Relaxed structures from a DFT study of these cases:
- (cyclopentadienyl)tris(dimethylamido)hafnium adsorbed on a full inhibitor layer of CF3COOH (bound by CF3COOH + OH* → C2O2F3* + H2O; 4.2 per nm²) on amorphous HfO2 with 6.7 OH per nm²
- the reaction [C2F3O2]* + HfCp(NMe2)3 → NMe2* + [C2F3O2]Hf(C5H5)(NMe2)2* (HfCp(NMe2)3 = (cyclopentadienyl)tris(dimethylamido)hafnium) at a full inhibitor layer of CF3COOH (bound by CF3COOH + OH* → C2O2F3* + H2O; 4.2 per nm²) on amorphous HfO2 with 6.7 OH per nm²
- the reaction O-H* + HfCp(NMe2)3 → O-Hf(C5H5)(NMe2)2* + HNMe2 (HfCp(NMe2)3 = (cyclopentadienyl)tris(dimethylamido)hafnium) at a full inhibitor layer of CF3COOH (bound by CF3COOH + OH* → C2O2F3* + H2O; 4.2 per nm²) on amorphous HfO2 with 6.7 OH per nm²
- (cyclopentadienyl)tris(dimethylamido)hafnium adsorbed on a full inhibitor layer of CF3COOH (bound by CF3COOH + OH* → C2O2F3* + H2O; 4.2 per nm²), less one molecule per cell, on amorphous HfO2 with 6.7 OH per nm²
- the reaction O-H* + HfCp(NMe2)3 → O-Hf(C5H5)(NMe2)2* + HNMe2 (HfCp(NMe2)3 = (cyclopentadienyl)tris(dimethylamido)hafnium) at a full inhibitor layer of CF3COOH (bound by CF3COOH + OH* → C2O2F3* + H2O; 4.2 per nm²), less one molecule per cell, on amorphous HfO2 with 6.7 OH per nm²
- the reaction [C2F3O2]* + HfCp(NMe2)3 → NMe2* + [C2F3O2]Hf(C5H5)(NMe2)2* (HfCp(NMe2)3 = (cyclopentadienyl)tris(dimethylamido)hafnium) at a full inhibitor layer of CF3COOH (bound by CF3COOH + OH* → C2O2F3* + H2O; 4.2 per nm²), less one molecule per cell, on amorphous HfO2 with 6.7 OH per nm²

They can include metastable forms and reference structures, such as a clean host or a free molecule. Learned potentials proposed many of the starting structures, and made any amorphous part.

A slab (C17F12H26Hf29N2O67), relaxed in r2SCAN+rVV10 with the first 49 atoms held:
153
Lattice="11.0452 0 0 -0.3012 10.8186 0 0 0 32.5" pbc="T T F"
H 3.936 6.808 6
O 4.147 7.473 6.655
H 0.503 1.544 7.021
H 2.618 3.776 7.005
O 1.034 0.885 7.479
O 1.971 3.436 7.627
H 6.892 8.544 7.691
O 1.544 9.102 7.869
O 9.528 8.735 8.066
Hf 3.057 7.979 8.209
H 4.377 10.627 8.22
O 2.018 6.307 8.3
O 4.565 9.685 8.312
O 6.901 8.257 8.61
Hf -0.088 9.996 8.559
O 10.165 4.413 8.75
Hf 2.333 1.742 8.914
O 4.261 1.958 8.916
Hf 1.026 4.792 8.981
H 6.879 6.044 8.958
O 9.872 0.572 9.287
O 6.962 5.309 9.578
O 7.571 2.533 9.751
Hf 8.725 8.243 9.782
O 1.72 0.124 9.932
Hf 5.617 9.168 10.042
O 1.548 3.061 10.13
Hf 8.717 4.309 10.109
O 3.958 7.954 10.117
Hf 5.618 2.347 10.356
O 9.403 6.454 10.389
O 10.53 9.066 10.431
O 5.564 0.263 10.567
Hf 8.797 1.012 10.78
O 7.66 9.826 10.836
O 0.983 5.385 10.872
O 5.046 4.194 10.951
O 6.887 7.56 10.973
O 9.74 2.813 11.216
Hf 6.206 5.764 11.69
O 1.466 8.172 11.661
Hf 0.733 10.249 11.7
Hf -0.152 6.857 11.828
Hf 0.517 3.438 11.92
O 7.726 4.499 11.956
O 4.279 2.079 12.061
O 6.846 1.814 12.203
Hf 3.387 7.977 12.179
O 5.192 9.052 12.168
O 9.986 0.213 12.244
O 1.034 1.49 12.377
O 4.177 6.147 12.352
O 10.281 5.05 12.592
O 2.822 10.199 12.586
Hf 5.161 0.319 12.685
Hf 4.016 3.958 12.742
O 9.361 8.108 12.776
Hf 7.336 8.706 12.809
O 2.072 4.131 13.21
O 6.769 6.838 13.462
Hf 7.457 3.186 13.555
O 5.788 4.388 13.554
O 6.63 10.467 13.649
O 0.393 9.91 13.692
O 0.39 6.868 13.924
Hf 10.751 1.064 14.016
O -0.002 3.136 14.099
O 8.817 1.774 14.206
O 2.885 8.099 14.191
O 3.872 2.932 14.551
Hf 10.384 5.107 14.565
Hf 2.216 10.068 14.644
O 4.344 0.307 14.675
Hf 10.062 8.581 14.725
O 8.394 4.676 14.763
O 7.868 8.585 14.919
O 1.647 1.145 15.096
O 6.482 2.126 15.101
Hf 1.938 3.189 15.111
H 5.762 4.781 15.059
Hf 7.863 0.34 15.291
Hf 7.525 6.501 15.299
O 9.499 10.488 15.288
Hf 1.809 6.974 15.518
O 9.532 6.75 15.609
O 1.045 4.994 15.697
O 0.804 8.71 15.808
Hf 4.765 1.76 15.997
O 6.002 5.111 15.991
O 3.529 6.092 16.034
O 10.623 2.241 16.457
O 3.12 9.368 16.54
O 6.306 0.111 16.678
O 3.29 3.254 16.832
O 8.552 1.587 17.078
C 9.581 2.315 17.112
Hf 4.34 4.908 17.247
O 7.183 7.143 17.335
C 3.539 10.065 17.473
H 6.524 0.122 17.614
O 3.842 0.496 17.556
O 1.459 6.921 17.715
F 10.274 4.507 17.807
H 6.429 2.989 18.1
O 5.467 2.892 18.181
C 9.513 3.466 18.15
F 8.249 3.943 18.291
F 4.433 8.028 18.281
C 6.763 6.657 18.404
O 5.864 5.811 18.586
O 2.963 5.587 18.748
C 1.906 6.27 18.666
C 4.085 9.259 18.66
H 1.926 0.978 19.147
H 2.762 2.51 19.058
F 5.177 9.837 19.182
F 9.916 3.035 19.356
F 8.329 8.156 19.414
H 7.759 0.963 19.618
F 3.168 9.139 19.626
C 7.459 7.192 19.686
C 2.365 1.765 19.77
F -0.071 6.974 19.809
C 1.065 6.304 19.965
H 1.562 2.258 20.333
Hf 4.99 2.406 20.298
F 8.113 6.189 20.298
F 0.766 5.057 20.359
C 7.245 1.317 20.501
F 6.554 7.68 20.55
N 3.407 1.241 20.647
H 7.906 3.453 20.639
H 5.942 5.199 20.902
C 7.333 2.633 21.04
H 4.46 6.139 21.044
F 1.765 6.896 20.951
N 4.2 4.053 21.181
H 5.832 10.349 21.229
H 1.889 10.427 21.184
C 6.402 0.566 21.349
C 4.984 5.25 21.413
C 2.878 0.33 21.635
H 2.4 3.221 21.922
C 3.114 4.01 22.146
H 3.38 10.593 22.117
C 6.551 2.677 22.214
H 2.575 4.961 22.168
H 2.317 0.872 22.411
C 5.959 1.409 22.394
H 5.18 5.397 22.487
H 6.412 3.537 22.849
H 5.29 1.133 23.194
H 3.506 3.838 23.162

A slab (C19F12H33Hf29N3O67), relaxed in r2SCAN+rVV10 with the first 49 atoms held:
163
Lattice="11.0452 0 0 -0.3012 10.8186 0 0 0 32.5" pbc="T T F"
H 3.936 6.808 6
O 4.147 7.473 6.655
H 0.503 1.544 7.021
H 2.618 3.776 7.005
O 1.034 0.885 7.479
O 1.971 3.436 7.627
H 6.892 8.544 7.691
O 1.544 9.102 7.869
O 9.528 8.735 8.066
Hf 3.057 7.979 8.209
H 4.377 10.627 8.22
O 2.018 6.307 8.3
O 4.565 9.685 8.312
O 6.901 8.257 8.61
Hf -0.088 9.996 8.559
O 10.165 4.413 8.75
Hf 2.333 1.742 8.914
O 4.261 1.958 8.916
Hf 1.026 4.792 8.981
H 6.879 6.044 8.958
O 9.872 0.572 9.287
O 6.962 5.309 9.578
O 7.571 2.533 9.751
Hf 8.725 8.243 9.782
O 1.72 0.124 9.932
Hf 5.617 9.168 10.042
O 1.548 3.061 10.13
Hf 8.717 4.309 10.109
O 3.958 7.954 10.117
Hf 5.618 2.347 10.356
O 9.403 6.454 10.389
O 10.53 9.066 10.431
O 5.564 0.263 10.567
Hf 8.797 1.012 10.78
O 7.66 9.826 10.836
O 0.983 5.385 10.872
O 5.046 4.194 10.951
O 6.887 7.56 10.973
O 9.74 2.813 11.216
Hf 6.206 5.764 11.69
O 1.466 8.172 11.661
Hf 0.733 10.249 11.7
Hf -0.152 6.857 11.828
Hf 0.517 3.438 11.92
O 7.726 4.499 11.956
O 4.279 2.079 12.061
O 6.846 1.814 12.203
Hf 3.387 7.977 12.179
O 5.192 9.052 12.168
O 9.985 0.208 12.246
O 4.172 6.146 12.348
O 1.032 1.492 12.377
O 10.278 5.045 12.584
O 2.806 10.187 12.581
Hf 5.17 0.322 12.692
Hf 4.005 3.965 12.743
O 9.373 8.113 12.795
Hf 7.347 8.704 12.796
O 2.059 4.13 13.224
O 5.785 4.397 13.534
O 6.795 6.847 13.462
Hf 7.451 3.18 13.556
O 6.649 10.456 13.619
O 0.398 9.908 13.698
O 0.392 6.855 13.918
Hf 10.751 1.063 14.008
O -0.02 3.13 14.123
O 8.825 1.777 14.212
O 2.89 8.089 14.204
O 3.879 2.995 14.598
Hf 10.344 5.1 14.561
O 4.337 0.241 14.651
Hf 10.075 8.603 14.74
Hf 2.225 10.041 14.655
O 8.367 4.692 14.782
H 5.751 4.937 14.945
O 7.872 8.624 14.939
O 6.441 2.031 14.969
O 1.635 1.151 15.114
Hf 1.911 3.205 15.147
Hf 7.846 0.329 15.27
Hf 7.534 6.559 15.321
O 9.516 10.507 15.313
Hf 1.788 6.924 15.483
O 9.551 6.773 15.622
O 0.942 4.977 15.751
O 0.837 8.706 15.821
O 5.962 5.306 15.878
O 3.436 5.885 15.859
Hf 4.735 1.751 15.967
O 10.578 2.315 16.611
O 3.21 9.357 16.625
O 6.297 0.095 16.682
O 3.132 3.172 16.892
O 8.466 1.644 17.054
Hf 4.35 4.791 17.116
C 9.482 2.383 17.17
O 5.592 3.024 17.445
H 6.551 3.115 17.38
O 7.204 7.093 17.433
C 3.577 10.092 17.541
H 6.589 0.284 17.58
O 3.802 0.532 17.601
O 1.596 6.95 17.71
F 8.111 4.186 17.974
H 0.743 0.638 18.245
C 9.276 3.535 18.197
F 10.241 4.451 18.152
C 6.662 6.599 18.443
H 1.167 3.015 18.495
O 5.728 5.777 18.539
F 4.366 8.111 18.619
O 3.052 5.533 18.709
C 2.088 6.343 18.663
C 4.125 9.404 18.809
H 2.769 1.4 19.029
C 0.986 0.497 19.302
F 5.251 9.975 19.26
H 5.151 2.06 19.512
C 1.453 2.857 19.535
F 9.215 3.048 19.456
H 1.052 10.305 19.455
N 2.01 1.494 19.714
F 7.92 8.209 19.703
H 2.209 3.6 19.783
C 7.251 7.06 19.804
F 3.213 9.502 19.807
H 0.083 0.65 19.893
C 1.398 6.617 20.022
F 0.705 7.755 20.003
H 0.59 2.976 20.187
F 0.543 5.626 20.32
F 8.096 6.123 20.267
C 5.059 2.19 20.582
H 4.22 4.254 20.733
F 6.285 7.226 20.722
F 2.295 6.695 21.025
C 4.562 3.354 21.226
H 5.844 0.285 21.412
C 5.442 1.271 21.583
H 1.275 9.15 21.731
Hf 2.943 1.55 21.802
H 1.966 4.357 22.012
H 0.632 10.769 22.025
H 3.634 8.652 22.365
C 1.318 10.001 22.415
N 2.676 10.518 22.542
C 4.632 3.147 22.624
H 0.318 4.193 22.611
C 5.167 1.854 22.844
C 1.365 3.939 22.819
N 1.548 2.502 22.93
C 3.579 9.51 23.046
H 4.581 9.917 23.165
H 4.321 3.845 23.386
H 0.913 9.688 23.387
H 5.328 1.394 23.808
H 1.654 4.451 23.75
H 10.773 2.16 23.944
H 3.241 9.136 24.022
C 0.808 1.998 24.072
H 0.979 0.934 24.221
H 1.106 2.518 24.994

A slab (C8F12H10Hf28O67), relaxed in r2SCAN+rVV10 with the first 49 atoms held:
125
Lattice="11.0452 0 0 -0.3012 10.8186 0 0 0 27.5" pbc="T T F"
H 3.936 6.808 6
O 4.147 7.473 6.655
H 0.503 1.544 7.021
H 2.618 3.776 7.005
O 1.034 0.885 7.479
O 1.971 3.436 7.627
H 6.892 8.544 7.691
O 1.544 9.102 7.869
O 9.528 8.735 8.066
Hf 3.057 7.979 8.209
H 4.377 10.627 8.22
O 2.018 6.307 8.3
O 4.565 9.685 8.312
O 6.901 8.257 8.61
Hf -0.088 9.996 8.559
O 10.165 4.413 8.75
Hf 2.333 1.742 8.914
O 4.261 1.958 8.916
Hf 1.026 4.792 8.981
H 6.879 6.044 8.958
O 9.872 0.572 9.287
O 6.962 5.309 9.578
O 7.571 2.533 9.751
Hf 8.725 8.243 9.782
O 1.72 0.124 9.932
Hf 5.617 9.168 10.042
O 1.548 3.061 10.13
Hf 8.717 4.309 10.109
O 3.958 7.954 10.117
Hf 5.618 2.347 10.356
O 9.403 6.454 10.389
O 10.53 9.066 10.431
O 5.564 0.263 10.567
Hf 8.797 1.012 10.78
O 7.66 9.826 10.836
O 0.983 5.385 10.872
O 5.046 4.194 10.951
O 6.887 7.56 10.973
O 9.74 2.813 11.215
Hf 6.206 5.764 11.69
O 1.466 8.172 11.661
Hf 0.733 10.249 11.7
Hf -0.152 6.857 11.828
Hf 0.517 3.438 11.92
O 7.726 4.499 11.956
O 4.279 2.079 12.061
O 6.846 1.814 12.203
Hf 3.387 7.977 12.179
O 5.192 9.052 12.168
O 9.992 0.184 12.222
O 1.036 1.484 12.349
O 4.172 6.132 12.36
O 10.279 5.046 12.586
O 2.82 10.175 12.58
Hf 5.179 0.311 12.686
Hf 4.027 3.956 12.779
O 9.374 8.107 12.784
Hf 7.351 8.726 12.79
O 2.077 4.079 13.233
O 6.78 6.872 13.454
Hf 7.477 3.173 13.557
O 5.798 4.378 13.568
O 6.645 10.465 13.633
O 0.417 9.898 13.684
O 0.39 6.846 13.922
Hf 10.748 1.05 13.956
O -0.033 3.124 14.075
O 8.833 1.755 14.186
O 2.892 8.086 14.217
O 4.333 0.279 14.632
Hf 10.316 5.099 14.568
Hf 10.093 8.604 14.728
Hf 2.231 10.032 14.663
O 3.866 3.081 14.777
O 8.341 4.716 14.757
O 7.893 8.667 14.917
O 6.495 2.027 15.007
H 5.792 4.934 14.967
O 1.6 1.149 15.089
Hf 1.827 3.19 15.134
Hf 7.885 0.318 15.305
Hf 7.538 6.608 15.299
O 9.56 10.514 15.273
Hf 1.77 6.922 15.505
O 9.545 6.783 15.613
O 0.917 4.964 15.74
O 3.422 5.85 15.817
O 0.832 8.706 15.806
O 5.991 5.354 15.887
Hf 4.802 1.711 15.982
O 10.629 2.52 16.632
O 6.307 0.141 16.696
O 3.136 9.387 16.664
O 2.978 3.189 17.025
O 8.77 1.336 17.103
Hf 4.395 4.9 17.126
C 9.975 1.694 17.278
O 7.12 7.321 17.311
O 5.535 3.116 17.443
H 6.495 3.208 17.397
O 3.71 0.62 17.501
H 6.507 0.055 17.634
C 3.379 10.182 17.581
O 1.526 6.874 17.699
H 2.565 2.863 17.835
F 10.584 10.492 18.138
C 6.515 6.942 18.334
C 10.691 0.962 18.447
O 5.59 6.103 18.436
O 3.008 5.47 18.648
C 1.963 6.173 18.623
F 0.852 1.501 18.708
F 3.86 8.304 18.975
C 3.661 9.627 18.991
F 7.328 8.862 19.474
F 4.769 10.2 19.492
F 9.969 1.015 19.571
F -0.17 6.07 19.647
C 7.022 7.573 19.656
F 2.642 9.898 19.802
C 1.13 6.197 19.928
F 8.135 6.925 20.027
F 1.315 7.37 20.549
F 6.128 7.479 20.633
F 1.482 5.217 20.757

A slab (C19F12H33Hf29N3O67), relaxed in r2SCAN+rVV10 with the first 49 atoms held:
163
Lattice="11.0452 0 0 -0.3012 10.8186 0 0 0 32.5" pbc="T T F"
H 3.936 6.808 6
O 4.147 7.473 6.655
H 0.503 1.544 7.021
H 2.618 3.776 7.005
O 1.034 0.885 7.479
O 1.971 3.436 7.627
H 6.892 8.544 7.691
O 1.544 9.102 7.869
O 9.528 8.735 8.066
Hf 3.057 7.979 8.209
H 4.377 10.627 8.22
O 2.018 6.307 8.3
O 4.565 9.685 8.312
O 6.901 8.257 8.61
Hf -0.088 9.996 8.559
O 10.165 4.413 8.75
Hf 2.333 1.742 8.914
O 4.261 1.958 8.916
Hf 1.026 4.792 8.981
H 6.879 6.044 8.958
O 9.872 0.572 9.287
O 6.962 5.309 9.578
O 7.571 2.533 9.751
Hf 8.725 8.243 9.782
O 1.72 0.124 9.932
Hf 5.617 9.168 10.042
O 1.548 3.061 10.13
Hf 8.717 4.309 10.109
O 3.958 7.954 10.117
Hf 5.618 2.347 10.356
O 9.403 6.454 10.389
O 10.53 9.066 10.431
O 5.564 0.263 10.567
Hf 8.797 1.012 10.78
O 7.66 9.826 10.836
O 0.983 5.385 10.872
O 5.046 4.194 10.951
O 6.887 7.56 10.973
O 9.74 2.813 11.216
Hf 6.206 5.764 11.69
O 1.466 8.172 11.661
Hf 0.733 10.249 11.7
Hf -0.152 6.857 11.828
Hf 0.517 3.438 11.92
O 7.726 4.499 11.956
O 4.279 2.079 12.061
O 6.846 1.814 12.203
Hf 3.387 7.977 12.179
O 5.192 9.052 12.168
O 9.999 0.18 12.218
O 1.047 1.48 12.356
O 4.168 6.139 12.363
O 10.279 5.047 12.602
O 2.827 10.154 12.6
Hf 5.185 0.323 12.696
Hf 4.027 3.955 12.761
O 9.369 8.117 12.755
Hf 7.349 8.728 12.781
O 2.075 4.083 13.199
O 6.775 6.874 13.437
Hf 7.464 3.196 13.558
O 5.791 4.398 13.565
O 6.646 10.472 13.628
O 0.421 9.897 13.691
Hf 10.744 1.046 13.949
O 0.382 6.872 13.929
O -0.022 3.118 14.075
O 8.836 1.77 14.17
O 2.885 8.041 14.277
O 4.322 0.317 14.638
Hf 10.341 5.113 14.578
O 3.852 3.077 14.707
Hf 10.074 8.601 14.704
Hf 2.243 10.043 14.662
O 8.34 4.717 14.778
O 7.896 8.663 14.885
O 6.485 2.036 14.98
O 1.593 1.129 15.115
Hf 1.847 3.171 15.1
H 5.663 5.033 15.085
Hf 7.876 0.345 15.286
Hf 7.52 6.595 15.277
O 9.548 10.528 15.283
O 9.539 6.795 15.574
Hf 1.746 6.985 15.628
O 1.029 4.984 15.666
O 5.868 5.523 15.938
O 0.789 8.72 15.853
Hf 4.803 1.774 15.996
O 10.605 2.68 16.632
O 6.311 0.166 16.674
O 3.23 6.214 16.702
O 3.055 9.525 16.685
O 3.069 3.179 16.963
O 8.745 1.472 17.057
C 9.953 1.809 17.218
H 6.614 3.262 17.171
O 7.285 7.413 17.286
O 5.675 3.157 17.364
Hf 4.444 4.955 17.485
H 6.491 0.074 17.614
O 3.832 0.675 17.642
F 9.402 5.2 17.698
C 3.256 10.271 17.657
H 2.693 2.816 17.776
O 0.609 6.779 17.794
C 10.682 1.028 18.346
F 0.967 1.218 18.314
C 6.676 7.138 18.338
F 10.151 10.534 18.287
O 5.838 6.248 18.57
H 1.829 4.617 18.77
C 0.04 6.529 18.838
C 9.97 5.434 18.877
C 3.068 9.611 19.04
F 3.548 8.365 19.056
F 10.505 4.274 19.302
F 1.755 9.558 19.307
N 3.821 4.568 19.399
F 6.284 9.219 19.401
C 7.012 8.086 19.518
F 8.3 8.438 19.505
F 10.25 1.466 19.551
C 2.417 4.396 19.664
F 8.988 5.759 19.742
H 2.171 3.365 19.981
O 0.285 7.023 19.991
F 3.663 10.308 20.016
H 5.696 4.378 20.314
C 4.637 4.251 20.545
H 2.054 5.063 20.46
F 6.731 7.541 20.702
H 9.396 10.144 20.819
H 4.487 3.209 20.868
H 0.067 9.755 20.916
H 4.408 4.897 21.409
H 3.068 6.812 21.446
C 10.209 9.925 21.514
H 10.5 4.309 21.605
H 3.976 8.292 21.683
Hf 0.252 7.38 22.029
H 10.692 0.001 22.125
C 3.218 7.645 22.141
N 9.89 8.766 22.346
C 10.696 4.962 22.441
N 1.982 8.372 22.37
H 7.858 9.29 22.429
H 2.874 10.264 22.622
H 1.855 4.756 22.716
H 8.686 5.783 22.917
C 0.92 5.196 23.029
C 9.741 5.727 23.143
H 3.643 7.242 23.075
C 8.679 8.997 23.096
C 2.206 9.569 23.149
H 1.265 10.085 23.344
H 8.369 8.103 23.633
H 8.811 9.812 23.823
C 0.747 6.102 24.101
H 2.672 9.339 24.119
C 10.421 6.438 24.166
H 1.527 6.487 24.739
H 9.976 7.122 24.872

A slab (C19F12H33Hf29N3O67), relaxed in r2SCAN+rVV10 with the first 49 atoms held:
163
Lattice="11.0452 0 0 -0.3012 10.8186 0 0 0 32.5" pbc="T T F"
H 3.936 6.808 6
O 4.147 7.473 6.655
H 0.503 1.544 7.021
H 2.618 3.776 7.005
O 1.034 0.885 7.479
O 1.971 3.436 7.627
H 6.892 8.544 7.691
O 1.544 9.102 7.869
O 9.528 8.735 8.066
Hf 3.057 7.979 8.209
H 4.377 10.627 8.22
O 2.018 6.307 8.3
O 4.565 9.685 8.312
O 6.901 8.257 8.61
Hf -0.088 9.996 8.559
O 10.165 4.413 8.75
Hf 2.333 1.742 8.914
O 4.261 1.958 8.916
Hf 1.026 4.792 8.981
H 6.879 6.044 8.958
O 9.872 0.572 9.287
O 6.962 5.309 9.578
O 7.571 2.533 9.751
Hf 8.725 8.243 9.782
O 1.72 0.124 9.932
Hf 5.617 9.168 10.042
O 1.548 3.061 10.13
Hf 8.717 4.309 10.109
O 3.958 7.954 10.117
Hf 5.618 2.347 10.356
O 9.403 6.454 10.389
O 10.53 9.066 10.431
O 5.564 0.263 10.567
Hf 8.797 1.012 10.78
O 7.66 9.826 10.836
O 0.983 5.385 10.872
O 5.046 4.194 10.951
O 6.887 7.56 10.973
O 9.74 2.813 11.216
Hf 6.206 5.764 11.69
O 1.466 8.172 11.661
Hf 0.733 10.249 11.7
Hf -0.152 6.857 11.828
Hf 0.517 3.438 11.92
O 7.726 4.499 11.956
O 4.279 2.079 12.061
O 6.846 1.814 12.203
Hf 3.387 7.977 12.179
O 5.192 9.052 12.168
O 9.999 0.185 12.225
O 1.043 1.484 12.361
O 4.17 6.138 12.363
O 10.276 5.046 12.595
O 2.828 10.152 12.598
Hf 5.187 0.322 12.694
Hf 4.027 3.955 12.76
O 9.368 8.115 12.756
Hf 7.349 8.726 12.78
O 2.073 4.085 13.201
O 6.775 6.871 13.435
Hf 7.468 3.195 13.556
O 5.791 4.394 13.569
O 6.648 10.471 13.621
O 0.425 9.893 13.692
O 0.384 6.87 13.924
Hf 10.746 1.048 13.968
O -0.029 3.123 14.086
O 8.835 1.767 14.179
O 2.889 8.032 14.278
O 4.332 0.318 14.632
Hf 10.343 5.123 14.568
O 3.85 3.078 14.703
Hf 10.074 8.6 14.704
Hf 2.25 10.045 14.656
O 8.343 4.717 14.778
O 7.889 8.659 14.884
O 6.493 2.043 14.985
O 1.625 1.121 15.089
Hf 1.847 3.166 15.097
H 5.661 5.033 15.085
Hf 7.873 0.336 15.285
Hf 7.518 6.594 15.276
O 9.544 10.513 15.276
O 9.538 6.798 15.573
Hf 1.745 6.98 15.628
O 1.02 4.973 15.666
O 5.859 5.528 15.939
O 0.791 8.709 15.859
Hf 4.804 1.783 15.985
O 10.708 2.366 16.631
O 6.293 0.163 16.667
O 3.214 6.224 16.733
O 3.053 9.553 16.682
O 3.05 3.211 16.961
O 8.748 1.352 17.099
H 6.602 3.3 17.114
C 9.96 1.656 17.307
O 5.674 3.172 17.347
O 7.306 7.407 17.288
F 9.605 4.916 17.457
Hf 4.439 4.966 17.498
H 6.518 0.134 17.602
O 3.805 0.716 17.625
C 3.269 10.305 17.645
H 2.666 2.856 17.774
O 0.61 6.737 17.799
C 6.658 7.183 18.328
F 10.207 10.493 18.509
C 10.541 1.01 18.595
O 5.801 6.313 18.565
C 9.983 5.224 18.694
F 0.771 1.374 18.816
C 0.012 6.354 18.786
H 1.847 4.552 19.025
F 3.778 8.435 19.007
C 3.181 9.632 19.027
F 6.499 9.383 19.218
F 10.472 4.101 19.253
F 1.887 9.452 19.342
N 3.895 4.485 19.417
F 8.867 5.551 19.376
C 6.998 8.161 19.485
F 8.322 8.29 19.622
F 9.83 1.365 19.685
C 2.532 4.244 19.819
H 2.345 3.173 20.026
O 0.185 6.742 19.99
F 3.743 10.362 19.994
H 5.871 4.186 20.055
C 4.847 4.057 20.414
H 4.716 2.991 20.664
H 2.247 4.795 20.732
F 6.493 7.762 20.655
H 2.34 7.852 20.89
H 3.562 6.604 21.073
H 4.754 4.628 21.354
H 9.626 10.391 21.363
H 9.675 4.289 21.515
C 2.949 7.323 21.633
H 0.982 10.781 21.687
H 8.179 6.474 21.969
Hf 0.21 7.019 22.039
H 8.892 8.912 21.973
H 3.614 8.068 22.093
N -0.056 9.021 22.21
C 9.678 9.645 22.163
C 9.795 4.98 22.334
H 1.95 9.573 22.547
C 0.959 10.021 22.481
C 9.007 6.136 22.576
N 2.096 6.671 22.619
H 3.468 5.158 23.131
H 9.448 10.155 23.113
H 0.489 4.139 23.424
C 10.767 4.895 23.35
H 0.757 10.541 23.431
C 2.87 5.953 23.6
C 9.491 6.756 23.752
H 3.571 6.625 24.115
C 10.59 5.999 24.222
H 9.109 7.662 24.198
H 2.225 5.497 24.35
H 0.142 6.23 25.092
